Relaxed structures from a DFT study of Rh on Mo's site at the 1/2⟨111⟩ edge dislocation in Mo (Im-3m)

They can include metastable forms and reference structures, such as a clean host or a free molecule. Learned potentials proposed many of the starting structures, and made any amorphous part.

The defect in the dipole's cell (Mo608Rh), relaxed in PBEsol with the first 428 atoms held:
609
Lattice="39.4671 0 0 0.48 30.9928 -2.5555 0 0 7.6665" pbc="T T T"
Mo 0.737 15.525 -1.279
Mo 3.352 15.666 -1.283
Mo 16.553 15.688 -1.271
Mo 5.978 15.79 -1.285
Mo 13.926 15.808 -1.269
Mo 8.623 15.868 -1.281
Mo 11.278 15.875 -1.274
Mo 29.684 19.533 -1.282
Mo 27.104 19.623 -1.289
Mo 32.266 19.604 -1.273
Mo 24.531 19.795 -1.278
Mo 34.839 19.768 -1.281
Mo 37.435 19.928 -1.289
Mo 21.933 19.953 -1.27
Mo 0.596 20.058 -1.292
Mo 19.305 20.083 -1.265
Mo 3.249 20.169 -1.292
Mo 16.651 20.191 -1.264
Mo 5.921 20.255 -1.288
Mo 8.605 20.305 -1.281
Mo 11.294 20.31 -1.274
Mo 13.979 20.27 -1.267
Mo 27.971 24.166 -1.327
Mo 25.057 24.304 -1.307
Mo 22.265 24.427 -1.293
Mo 37.087 24.398 -1.264
Mo 19.516 24.539 -1.283
Mo 39.84 24.508 -1.276
Mo 3.116 24.606 -1.279
Mo 16.776 24.633 -1.279
Mo 5.853 24.684 -1.278
Mo 8.585 24.732 -1.278
Mo 11.314 24.739 -1.277
Mo 14.043 24.704 -1.277
Mo 28.253 28.445 -1.284
Mo 31.094 28.434 -1.273
Mo 33.944 28.545 -1.273
Mo 25.401 28.574 -1.285
Mo 22.545 28.731 -1.287
Mo 36.798 28.696 -1.271
Mo 39.632 28.833 -1.274
Mo 19.711 28.874 -1.284
Mo 2.982 28.958 -1.275
Mo 16.897 29.002 -1.282
Mo 5.782 29.067 -1.276
Mo 8.563 29.141 -1.276
Mo 14.105 29.103 -1.283
Mo 11.332 29.156 -1.281
Mo 31.349 24.154 -1.236
Mo 34.287 24.279 -1.249
Mo 7.921 9.15 -0.061
Mo 0.536 0.027 -0.001
Mo 17.433 0.123 -0.001
Mo 3.369 0.162 -0.002
Mo 6.193 0.287 -0.003
Mo 14.602 0.259 -0.001
Mo 8.998 0.365 -0.001
Mo 11.792 0.355 -0.001
Mo 37.024 4.211 -0.005
Mo 0.342 4.321 -0.009
Mo 3.151 4.448 -0.015
Mo 6.005 4.602 -0.018
Mo 14.806 4.567 0.015
Mo 11.882 4.737 0
Mo 8.942 4.756 -0.001
Mo 36.887 8.604 0.007
Mo 39.581 8.703 0.005
Mo 2.783 8.817 0
Mo 5.402 8.957 -0.021
Mo 10.372 9.237 0.008
Mo 36.768 13.08 0.011
Mo 39.395 13.207 0.009
Mo 2.541 13.349 0.006
Mo 5.145 13.5 0.004
Mo 7.76 13.626 0.002
Mo 13.021 13.609 -0.001
Mo 10.391 13.67 0
Mo 34.056 17.456 -0.006
Mo 36.662 17.604 -0.008
Mo 39.271 17.75 -0.011
Mo 2.426 17.883 -0.013
Mo 18.353 17.864 0.012
Mo 5.066 17.995 -0.012
Mo 15.719 17.981 0.014
Mo 7.724 18.072 -0.007
Mo 10.396 18.096 0.002
Mo 13.065 18.064 0.01
Mo 28.889 21.777 -0.039
Mo 31.322 21.8 0.047
Mo 26.404 21.953 -0.046
Mo 33.816 21.99 0.031
Mo 23.836 22.123 -0.01
Mo 36.407 22.143 0.001
Mo 21.19 22.253 0.002
Mo 39.064 22.264 -0.007
Mo 2.286 22.367 -0.008
Mo 15.813 22.448 0.007
Mo 18.508 22.36 0.006
Mo 4.986 22.452 -0.007
Mo 7.693 22.509 -0.004
Mo 10.401 22.529 0.001
Mo 13.109 22.507 0.004
Mo 30.154 26.221 -0.002
Mo 27.205 26.314 -0.014
Mo 33.105 26.345 0.016
Mo 24.314 26.489 -0.017
Mo 35.979 26.508 0.014
Mo 21.483 26.634 -0.013
Mo 38.8 26.642 0.008
Mo 2.124 26.756 0.004
Mo 18.688 26.756 -0.007
Mo 4.898 26.854 0.002
Mo 7.657 26.924 0.001
Mo 10.407 26.95 0
Mo 13.156 26.926 -0.003
Mo 15.914 26.857 -0.004
Mo 32.944 30.681 0
Mo 35.763 30.797 -0.001
Mo 38.594 30.931 -0.001
Mo 12.836 9.119 0.058
Mo 4.847 6.682 1.25
Mo 7.726 6.818 1.226
Mo 26.007 24.257 1.242
Mo 36.157 2.006 1.274
Mo 38.969 2.127 1.272
Mo 2.33 2.26 1.269
Mo 5.179 2.408 1.269
Mo 8.033 2.543 1.271
Mo 13.721 2.477 1.281
Mo 10.875 2.571 1.279
Mo 36.044 6.367 1.277
Mo 38.785 6.46 1.275
Mo 2.066 6.567 1.267
Mo 14.068 6.742 1.31
Mo 11.056 6.852 1.3
Mo 35.934 10.801 1.29
Mo 38.594 10.906 1.29
Mo 1.764 11.03 1.288
Mo 4.369 11.178 1.281
Mo 6.945 11.353 1.271
Mo 12.107 11.42 1.286
Mo 9.524 11.462 1.274
Mo 35.846 15.293 1.283
Mo 38.463 15.43 1.279
Mo 1.608 15.573 1.275
Mo 4.225 15.71 1.271
Mo 6.857 15.822 1.271
Mo 14.804 15.772 1.287
Mo 9.509 15.879 1.276
Mo 12.163 15.86 1.284
Mo 30.546 19.54 1.279
Mo 27.963 19.579 1.267
Mo 25.39 19.734 1.272
Mo 33.125 19.651 1.282
Mo 35.701 19.825 1.271
Mo 22.803 19.905 1.283
Mo 20.184 20.042 1.288
Mo 38.308 19.973 1.265
Mo 1.477 20.097 1.264
Mo 4.138 20.201 1.263
Mo 14.872 20.248 1.29
Mo 17.538 20.157 1.291
Mo 6.814 20.276 1.27
Mo 9.502 20.311 1.276
Mo 12.19 20.302 1.284
Mo 29.027 24.149 1.255
Mo 32.351 24.185 1.327
Mo 35.228 24.321 1.302
Mo 23.188 24.387 1.257
Mo 38.007 24.436 1.286
Mo 1.288 24.542 1.279
Mo 20.43 24.503 1.27
Mo 4.029 24.635 1.277
Mo 17.689 24.604 1.276
Mo 6.765 24.704 1.276
Mo 9.495 24.739 1.278
Mo 12.223 24.732 1.278
Mo 14.953 24.684 1.278
Mo 29.2 28.429 1.274
Mo 26.354 28.522 1.272
Mo 32.042 28.46 1.282
Mo 34.896 28.595 1.284
Mo 23.495 28.68 1.269
Mo 37.745 28.743 1.284
Mo 20.653 28.828 1.27
Mo 1.106 28.876 1.282
Mo 3.917 28.997 1.28
Mo 17.833 28.961 1.272
Mo 6.712 29.097 1.28
Mo 12.255 29.145 1.275
Mo 15.033 29.074 1.272
Mo 9.486 29.154 1.278
Mo 37.95 4.246 2.55
Mo 1.275 4.361 2.545
Mo 4.096 4.495 2.539
Mo 6.971 4.659 2.537
Mo 6.254 9.014 2.521
Mo 8.748 9.203 2.507
Mo 34.926 17.504 2.549
Mo 37.531 17.654 2.547
Mo 0.676 17.796 2.544
Mo 3.303 17.923 2.542
Mo 5.95 18.025 2.544
Mo 29.695 21.763 2.547
Mo 27.233 21.879 2.495
Mo 24.703 22.072 2.538
Mo 0.491 22.3 2.548
Mo 3.185 22.398 2.547
Mo 5.887 22.475 2.549
Mo 25.269 26.432 2.539
Mo 22.421 26.589 2.541
Mo 19.617 26.718 2.547
Mo 1.48 0.072 2.554
Mo 18.378 0.075 2.554
Mo 4.312 0.206 2.554
Mo 15.544 0.216 2.554
Mo 7.13 0.321 2.553
Mo 12.727 0.331 2.556
Mo 9.93 0.373 2.554
Mo 35.176 4.148 2.552
Mo 12.871 4.684 2.567
Mo 9.923 4.78 2.555
Mo 37.787 8.635 2.562
Mo 1.008 8.739 2.56
Mo 3.665 8.86 2.552
Mo 13.665 9.045 2.599
Mo 11.18 9.222 2.593
Mo 37.646 13.12 2.566
Mo 0.801 13.253 2.564
Mo 3.409 13.399 2.561
Mo 6.015 13.547 2.559
Mo 13.892 13.569 2.553
Mo 8.635 13.652 2.557
Mo 11.269 13.661 2.556
Mo 32.312 17.377 2.552
Mo 19.227 17.82 2.566
Mo 16.6 17.945 2.569
Mo 13.952 18.041 2.567
Mo 8.614 18.086 2.55
Mo 11.287 18.092 2.56
Mo 32.148 21.854 2.614
Mo 34.668 22.046 2.574
Mo 22.076 22.214 2.556
Mo 37.289 22.186 2.553
Mo 19.405 22.326 2.561
Mo 16.712 22.421 2.562
Mo 8.596 22.52 2.553
Mo 11.304 22.526 2.557
Mo 14.012 22.491 2.56
Mo 31.135 26.246 2.554
Mo 28.195 26.261 2.554
Mo 34.071 26.401 2.572
Mo 36.924 26.555 2.568
Mo 39.732 26.682 2.562
Mo 3.05 26.791 2.558
Mo 16.837 26.826 2.55
Mo 5.819 26.882 2.557
Mo 8.574 26.938 2.556
Mo 11.323 26.948 2.554
Mo 14.074 26.907 2.552
Mo 33.881 30.716 2.556
Mo 36.706 30.841 2.555
Mo 39.539 30.976 2.555
Mo 34.292 1.935 3.829
Mo 37.092 2.045 3.829
Mo 0.443 2.17 3.827
Mo 3.277 2.308 3.824
Mo 14.674 2.425 3.839
Mo 6.132 2.458 3.825
Mo 8.98 2.568 3.826
Mo 11.822 2.555 3.837
Mo 36.957 6.397 3.832
Mo 0.233 6.494 3.828
Mo 2.987 6.605 3.816
Mo 5.788 6.724 3.801
Mo 8.73 6.847 3.791
Mo 36.823 10.834 3.845
Mo 39.476 10.945 3.845
Mo 2.636 11.076 3.842
Mo 5.231 11.236 3.833
Mo 7.805 11.399 3.826
Mo 12.967 11.376 3.841
Mo 10.387 11.468 3.835
Mo 34.094 15.213 3.839
Mo 36.719 15.337 3.837
Mo 39.334 15.478 3.833
Mo 2.48 15.62 3.828
Mo 15.679 15.732 3.841
Mo 5.101 15.752 3.825
Mo 7.739 15.848 3.828
Mo 13.045 15.837 3.841
Mo 10.394 15.881 3.835
Mo 28.822 19.548 3.825
Mo 31.406 19.565 3.838
Mo 26.245 19.673 3.825
Mo 33.982 19.707 3.835
Mo 23.668 19.852 3.836
Mo 36.566 19.879 3.825
Mo 21.06 19.999 3.843
Mo 39.184 20.016 3.82
Mo 2.362 20.134 3.819
Mo 18.423 20.121 3.846
Mo 5.028 20.23 3.821
Mo 15.762 20.221 3.846
Mo 7.709 20.293 3.827
Mo 10.398 20.313 3.834
Mo 13.085 20.288 3.841
Mo 30.25 24.149 3.846
Mo 26.979 24.205 3.786
Mo 24.119 24.346 3.808
Mo 21.346 24.466 3.824
Mo 38.925 24.473 3.838
Mo 2.202 24.575 3.833
Mo 18.602 24.572 3.83
Mo 4.942 24.661 3.832
Mo 7.675 24.72 3.832
Mo 10.405 24.741 3.833
Mo 13.133 24.72 3.833
Mo 15.864 24.66 3.832
Mo 30.148 28.426 3.835
Mo 27.305 28.478 3.828
Mo 32.991 28.498 3.837
Mo 24.448 28.627 3.825
Mo 35.848 28.646 3.84
Mo 21.598 28.781 3.825
Mo 38.689 28.789 3.839
Mo 2.045 28.918 3.836
Mo 18.771 28.919 3.827
Mo 4.851 29.034 3.835
Mo 15.964 29.04 3.828
Mo 7.638 29.122 3.835
Mo 13.179 29.128 3.829
Mo 10.409 29.159 3.832
Mo 12.106 6.833 3.881
Mo 33.33 24.232 3.87
Mo 36.161 24.359 3.853
Mo 2.425 0.117 5.11
Mo 5.254 0.248 5.109
Mo 16.488 0.17 5.109
Mo 8.065 0.348 5.109
Mo 13.663 0.298 5.111
Mo 10.86 0.369 5.109
Mo 36.099 4.179 5.106
Mo 38.878 4.283 5.103
Mo 2.211 4.403 5.099
Mo 5.047 4.546 5.093
Mo 13.843 4.626 5.127
Mo 7.948 4.712 5.099
Mo 10.895 4.772 5.108
Mo 38.685 8.668 5.117
Mo 1.898 8.776 5.114
Mo 4.54 8.907 5.101
Mo 7.095 9.082 5.061
Mo 9.574 9.234 5.087
Mo 35.888 13.042 5.121
Mo 38.521 13.163 5.121
Mo 1.672 13.3 5.119
Mo 4.277 13.45 5.115
Mo 14.762 13.523 5.107
Mo 6.886 13.59 5.114
Mo 12.146 13.64 5.111
Mo 9.513 13.667 5.112
Mo 33.185 17.413 5.106
Mo 35.794 17.554 5.105
Mo 38.4 17.703 5.101
Mo 1.55 17.84 5.099
Mo 17.478 17.906 5.124
Mo 4.184 17.96 5.098
Mo 14.837 18.013 5.123
Mo 6.836 18.051 5.101
Mo 9.504 18.094 5.109
Mo 12.177 18.081 5.118
Mo 28.059 21.819 5.053
Mo 30.495 21.768 5.135
Mo 25.558 22.018 5.081
Mo 35.532 22.096 5.119
Mo 22.958 22.17 5.108
Mo 38.174 22.226 5.106
Mo 1.388 22.334 5.103
Mo 20.299 22.291 5.116
Mo 4.085 22.426 5.103
Mo 17.611 22.392 5.118
Mo 6.79 22.494 5.105
Mo 9.499 22.527 5.11
Mo 12.207 22.519 5.113
Mo 14.913 22.471 5.117
Mo 29.181 26.228 5.112
Mo 32.129 26.291 5.121
Mo 26.233 26.372 5.093
Mo 23.365 26.541 5.095
Mo 35.029 26.457 5.126
Mo 37.864 26.6 5.121
Mo 1.196 26.72 5.116
Mo 20.548 26.677 5.101
Mo 3.974 26.824 5.113
Mo 17.761 26.792 5.105
Mo 6.739 26.905 5.112
Mo 9.491 26.947 5.111
Mo 12.239 26.94 5.108
Mo 14.993 26.884 5.107
Mo 32.009 30.654 5.112
Mo 34.821 30.755 5.111
Mo 37.65 30.886 5.111
Mo 12.011 9.179 5.168
Mo 32.975 21.922 5.159
Mo 6.746 6.771 6.35
Mo 35.223 1.969 6.385
Mo 38.03 2.085 6.383
Mo 1.385 2.214 6.382
Mo 4.227 2.357 6.38
Mo 15.628 2.372 6.396
Mo 7.084 2.505 6.384
Mo 12.77 2.521 6.391
Mo 9.927 2.575 6.386
Mo 37.871 6.428 6.387
Mo 1.149 6.53 6.381
Mo 3.913 6.644 6.367
Mo 13.098 6.794 6.433
Mo 9.837 6.851 6.375
Mo 37.71 10.868 6.401
Mo 0.888 10.987 6.401
Mo 3.505 11.125 6.396
Mo 6.089 11.297 6.385
Mo 13.826 11.325 6.396
Mo 8.665 11.438 6.381
Mo 11.248 11.452 6.396
Mo 34.971 15.251 6.394
Mo 37.592 15.383 6.391
Mo 19.166 15.547 -1.275
Mo 23.386 8.578 -0.064
Mo 26.001 4.096 0.004
Mo 28.742 4.064 -0.007
Mo 31.498 4.064 -0.001
Mo 34.254 4.12 -0.003
Mo 23.234 4.167 0.01
Mo 20.461 4.285 0.006
Mo 17.656 4.411 0.012
Mo 26.074 8.507 0.031
Mo 28.757 8.474 0.011
Mo 31.473 8.481 0.002
Mo 34.185 8.527 0.006
Mo 20.673 8.673 -0.009
Mo 17.997 8.785 -0.005
Mo 15.368 8.926 0.016
Mo 28.777 12.897 -0.014
Mo 31.456 12.915 0.004
Mo 26.119 12.954 -0.014
Mo 34.121 12.977 0.009
Mo 23.468 13.065 -0.01
Mo 20.846 13.177 -0.013
Mo 18.233 13.32 -0.009
Mo 15.631 13.474 -0.004
Mo 28.803 17.338 -0.002
Mo 31.436 17.349 -0.004
Mo 26.179 17.43 0
Mo 23.573 17.576 0.003
Mo 20.969 17.727 0.008
Mo 30.145 30.628 -0.001
Mo 27.349 30.668 -0.003
Mo 24.532 30.783 0
Mo 21.697 30.925 -0.001
Mo 30.586 1.849 1.274
Mo 25.04 1.926 1.281
Mo 27.819 1.856 1.28
Mo 33.362 1.905 1.274
Mo 22.242 2.039 1.281
Mo 19.424 2.172 1.285
Mo 16.58 2.319 1.284
Mo 25.121 6.32 1.278
Mo 27.848 6.27 1.277
Mo 30.576 6.263 1.278
Mo 33.307 6.298 1.278
Mo 22.388 6.399 1.278
Mo 19.646 6.497 1.28
Mo 16.887 6.613 1.294
Mo 25.2 10.75 1.262
Mo 27.879 10.697 1.27
Mo 30.568 10.688 1.278
Mo 33.256 10.725 1.285
Mo 22.536 10.841 1.261
Mo 19.889 10.955 1.263
Mo 17.27 11.093 1.269
Mo 14.682 11.264 1.28
Mo 27.909 15.138 1.269
Mo 30.562 15.12 1.275
Mo 25.268 15.229 1.267
Mo 33.214 15.18 1.283
Mo 22.646 15.355 1.27
Mo 20.036 15.498 1.278
Mo 17.425 15.642 1.284
Mo 21.577 8.639 2.533
Mo 24.247 8.555 2.513
Mo 18.887 8.746 2.549
Mo 27.01 12.945 2.537
Mo 24.353 13.015 2.539
Mo 21.725 13.125 2.548
Mo 19.103 13.271 2.544
Mo 24.16 4.147 2.558
Mo 26.922 4.065 2.551
Mo 29.664 4.053 2.555
Mo 32.416 4.078 2.553
Mo 21.398 4.255 2.568
Mo 18.593 4.365 2.564
Mo 15.763 4.51 2.57
Mo 26.938 8.494 2.606
Mo 29.666 8.472 2.554
Mo 32.38 8.492 2.56
Mo 35.087 8.55 2.561
Mo 16.236 8.875 2.561
Mo 29.674 12.902 2.553
Mo 32.347 12.93 2.561
Mo 35.006 13.008 2.566
Mo 16.499 13.422 2.551
Mo 29.681 17.33 2.553
Mo 27.052 17.39 2.554
Mo 24.441 17.524 2.558
Mo 21.839 17.677 2.561
Mo 28.282 30.646 2.554
Mo 31.075 30.637 2.555
Mo 25.472 30.739 2.554
Mo 22.643 30.877 2.555
Mo 28.742 1.844 3.834
Mo 25.968 1.9 3.837
Mo 31.51 1.861 3.829
Mo 23.178 1.998 3.837
Mo 20.365 2.126 3.838
Mo 17.531 2.268 3.84
Mo 26.042 6.267 3.814
Mo 28.757 6.263 3.835
Mo 31.484 6.271 3.834
Mo 34.22 6.317 3.833
Mo 20.561 6.462 3.834
Mo 17.809 6.572 3.843
Mo 28.773 10.688 3.831
Mo 31.463 10.695 3.837
Mo 34.152 10.747 3.843
Mo 23.444 10.776 3.833
Mo 26.102 10.758 3.801
Mo 20.769 10.917 3.817
Mo 18.139 11.045 3.822
Mo 15.541 11.203 3.83
Mo 28.794 15.125 3.827
Mo 31.448 15.133 3.834
Mo 26.145 15.189 3.823
Mo 23.518 15.31 3.824
Mo 20.905 15.45 3.83
Mo 18.296 15.594 3.837
Mo 23.331 6.402 3.853
Mo 15.018 6.694 3.859
Mo 19.325 0.028 5.109
Mo 25.081 4.119 5.113
Mo 27.834 4.062 5.114
Mo 30.581 4.055 5.109
Mo 33.334 4.098 5.108
Mo 22.315 4.21 5.114
Mo 19.529 4.324 5.119
Mo 16.711 4.459 5.125
Rh 25.164 8.528 5.106
Mo 27.902 8.478 5.112
Mo 30.584 8.474 5.115
Mo 33.281 8.508 5.116
Mo 22.427 8.609 5.095
Mo 35.986 8.576 5.118
Mo 19.765 8.709 5.099
Mo 17.115 8.829 5.111
Mo 14.514 8.981 5.137
Mo 27.893 12.917 5.103
Mo 30.566 12.905 5.111
Mo 33.234 12.95 5.119
Mo 25.234 12.984 5.096
Mo 22.594 13.093 5.095
Mo 19.973 13.223 5.1
Mo 17.366 13.37 5.104
Mo 30.558 17.334 5.108
Mo 27.925 17.358 5.109
Mo 25.309 17.475 5.112
Mo 22.706 17.627 5.116
Mo 20.099 17.773 5.12
Mo 29.214 30.632 5.111
Mo 26.411 30.702 5.109
Mo 23.586 30.828 5.111
Mo 20.75 30.972 5.11
Mo 29.664 1.843 6.388
Mo 26.895 1.872 6.391
Mo 32.435 1.881 6.385
Mo 24.112 1.963 6.392
Mo 21.304 2.081 6.393
Mo 18.478 2.219 6.396
Mo 24.2 6.311 6.41
Mo 26.913 6.312 6.37
Mo 29.667 6.26 6.389
Mo 32.398 6.281 6.389
Mo 35.131 6.341 6.389
Mo 21.476 6.43 6.386
Mo 18.732 6.535 6.395
Mo 15.956 6.652 6.411
Mo 26.957 10.676 6.359
Mo 29.671 10.687 6.387
Mo 32.363 10.709 6.395
Mo 24.298 10.806 6.389
Mo 35.043 10.773 6.4
Mo 21.653 10.877 6.371
Mo 19.015 10.998 6.375
Mo 16.402 11.146 6.383
Mo 29.678 15.118 6.385
Mo 27.026 15.162 6.379
Mo 32.331 15.153 6.392
Mo 24.393 15.265 6.378
Mo 21.775 15.403 6.383

The defect in the perfect supercell (Mo215Rh), relaxed in PBEsol with the first 40 atoms held:
216
Lattice="21.6841 0 0 10.8421 19.9182 3.8332 0 0 7.6665" pbc="T T T"
Mo 13.553 0 0
Mo 14.456 0 2.556
Mo 14.456 8.853 2.556
Mo 9.035 13.279 2.556
Mo 11.746 13.279 2.556
Mo 14.456 13.279 2.556
Mo 17.167 13.279 2.556
Mo 13.553 2.213 3.833
Mo 13.553 6.639 3.833
Mo 13.553 11.066 3.833
Mo 21.684 15.492 3.833
Mo 24.395 15.492 3.833
Mo 27.105 15.492 3.833
Mo 12.649 0 5.111
Mo 12.649 8.853 5.111
Mo 9.939 13.279 5.111
Mo 12.649 13.279 5.111
Mo 15.36 13.279 5.111
Mo 18.07 13.279 5.111
Mo 23.491 17.705 5.111
Mo 26.202 17.705 5.111
Mo 11.746 11.066 6.389
Mo 14.456 11.066 6.389
Mo 19.877 15.492 6.389
Mo 22.588 15.492 6.389
Mo 25.298 15.492 6.389
Mo 28.009 15.492 6.389
Mo 13.553 8.853 7.667
Mo 10.842 13.279 7.667
Mo 13.553 13.279 7.667
Mo 16.263 13.279 7.667
Mo 24.395 17.705 7.667
Mo 12.649 11.066 8.944
Mo 15.36 11.066 8.944
Mo 20.781 15.492 8.944
Mo 23.491 15.492 8.944
Mo 26.202 15.492 8.944
Mo 28.912 15.492 8.944
Mo 22.588 17.705 10.222
Mo 25.298 17.705 10.222
Mo 2.711 0.005 0.002
Mo 5.42 0.003 0.003
Mo 10.842 0 0.001
Mo 16.264 0.001 0
Mo 18.976 0.001 0.001
Mo 1.796 2.181 1.302
Mo 7.225 2.213 1.281
Mo 9.938 2.212 1.28
Mo 12.649 2.213 1.278
Mo 15.359 2.213 1.278
Mo 18.074 2.215 1.277
Mo 20.784 2.215 1.275
Mo 4.486 2.251 1.259
Mo 7.228 6.64 1.28
Mo 9.938 6.64 1.28
Mo 12.649 6.64 1.279
Mo 15.359 6.639 1.277
Mo 23.48 6.669 1.299
Mo 6.316 0.013 2.549
Mo 22.613 4.425 2.499
Mo 6.316 8.841 2.549
Mo 3.617 0.004 2.558
Mo 9.034 0 2.558
Mo 11.745 0 2.555
Mo 17.168 0 2.556
Mo 19.88 0.003 2.555
Mo 3.626 4.427 2.597
Mo 6.312 4.428 2.568
Mo 9.031 4.426 2.557
Mo 11.745 4.426 2.558
Mo 14.457 4.426 2.556
Mo 17.167 4.426 2.553
Mo 19.882 4.427 2.556
Mo 25.298 8.848 2.557
Mo 9.034 8.853 2.558
Mo 11.745 8.853 2.556
Mo 17.167 8.852 2.556
Mo 19.879 8.85 2.554
Mo 22.584 8.861 2.561
Mo 19.877 13.279 2.555
Mo 22.587 13.278 2.556
Mo 25.297 13.278 2.555
Mo 28.008 13.278 2.556
Mo 2.71 2.216 3.834
Mo 5.419 2.215 3.835
Mo 8.13 2.216 3.835
Mo 10.842 2.213 3.835
Mo 16.264 2.213 3.833
Mo 18.976 2.215 3.833
Mo 21.686 2.215 3.836
Mo 5.419 6.638 3.832
Mo 8.13 6.638 3.835
Mo 10.841 6.639 3.834
Mo 16.264 6.639 3.832
Mo 18.976 6.637 3.833
Mo 21.686 6.638 3.833
Mo 24.396 6.637 3.835
Mo 8.13 11.064 3.831
Mo 10.842 11.066 3.833
Mo 16.263 11.066 3.834
Mo 18.976 11.064 3.835
Mo 21.683 11.064 3.835
Mo 24.395 11.067 3.833
Mo 27.105 11.064 3.833
Mo 10.843 15.493 3.834
Mo 13.553 15.492 3.834
Mo 16.263 15.493 3.834
Mo 18.974 15.493 3.834
Mo 29.816 15.493 3.833
Mo 1.808 0.005 5.111
Mo 7.226 0.002 5.113
Mo 9.939 0.001 5.111
Mo 15.361 0 5.111
Mo 18.071 0 5.11
Mo 20.79 0.012 5.119
Mo 7.224 4.426 5.112
Mo 9.939 4.427 5.114
Mo 12.649 4.426 5.111
Mo 15.361 4.427 5.109
Mo 18.075 4.427 5.111
Mo 20.794 4.425 5.101
Mo 23.48 4.426 5.072
Mo 7.225 8.85 5.112
Mo 20.79 8.84 5.118
Mo 23.489 8.849 5.109
Mo 9.939 8.852 5.112
Mo 15.361 8.852 5.112
Mo 18.071 8.853 5.109
Mo 26.207 8.862 5.106
Mo 7.228 13.278 5.111
Mo 20.781 13.277 5.111
Mo 23.493 13.279 5.111
Mo 26.203 13.279 5.11
Mo 9.938 17.705 5.113
Mo 12.651 17.709 5.112
Mo 15.36 17.706 5.11
Mo 18.07 17.707 5.111
Mo 20.779 17.706 5.111
Mo 28.913 17.706 5.113
Mo 4.494 4.428 5.17
Mo 3.626 2.184 6.368
Mo 6.322 2.216 6.394
Mo 9.032 2.214 6.391
Mo 11.747 2.213 6.39
Mo 14.456 2.213 6.388
Mo 17.168 2.213 6.388
Mo 19.878 2.214 6.388
Mo 22.619 2.25 6.411
Mo 6.322 6.638 6.394
Mo 9.031 6.639 6.39
Mo 11.747 6.64 6.389
Mo 14.456 6.639 6.388
Mo 17.168 6.64 6.388
Mo 19.881 6.641 6.386
Mo 22.62 6.602 6.409
Mo 25.308 6.672 6.367
Mo 6.325 11.066 6.388
Mo 9.035 11.065 6.387
Mo 17.168 11.065 6.39
Mo 19.877 11.064 6.389
Mo 22.588 11.065 6.391
Mo 25.297 11.062 6.389
Mo 9.035 15.493 6.389
Mo 11.745 15.492 6.39
Mo 14.455 15.492 6.389
Mo 17.166 15.494 6.389
Mo 11.741 19.909 6.396
Mo 0.001 0.002 7.665
Mo 8.13 0.002 7.666
Rh 2.713 4.423 7.67
Mo 5.459 4.428 7.672
Mo 8.142 4.426 7.673
Mo 10.841 4.427 7.668
Mo 13.553 4.426 7.667
Mo 16.264 4.426 7.666
Mo 18.964 4.427 7.662
Mo 21.647 4.426 7.662
Mo 24.395 8.848 7.667
Mo 5.42 8.851 7.669
Mo 8.13 8.851 7.667
Mo 10.841 8.852 7.667
Mo 16.264 8.852 7.666
Mo 18.976 8.851 7.668
Mo 21.685 8.851 7.664
Mo 8.131 13.278 7.667
Mo 18.974 13.278 7.666
Mo 21.685 13.278 7.666
Mo 24.394 13.279 7.667
Mo 27.104 13.278 7.666
Mo 10.843 17.707 7.668
Mo 13.553 17.704 7.668
Mo 16.264 17.707 7.666
Mo 18.972 17.707 7.665
Mo 21.684 17.706 7.666
Mo 27.105 17.705 7.667
Mo 29.817 17.707 7.67
Mo 4.487 6.603 8.924
Mo 18.074 6.638 8.943
Mo 20.783 6.637 8.941
Mo 7.228 11.065 8.944
Mo 9.937 11.065 8.944
Mo 18.07 11.065 8.946
Mo 20.78 11.066 8.945
Mo 23.492 11.062 8.944
Mo 26.201 11.065 8.943
Mo 9.939 15.493 8.945
Mo 12.65 15.493 8.945
Mo 15.361 15.493 8.944
Mo 18.07 15.492 8.945
Mo 15.364 19.91 8.94
Mo 11.746 17.706 10.224
Mo 14.456 17.709 10.223
Mo 17.168 17.705 10.222
Mo 19.877 17.706 10.221
Mo 28.01 17.706 10.223
Mo 30.72 17.706 10.223
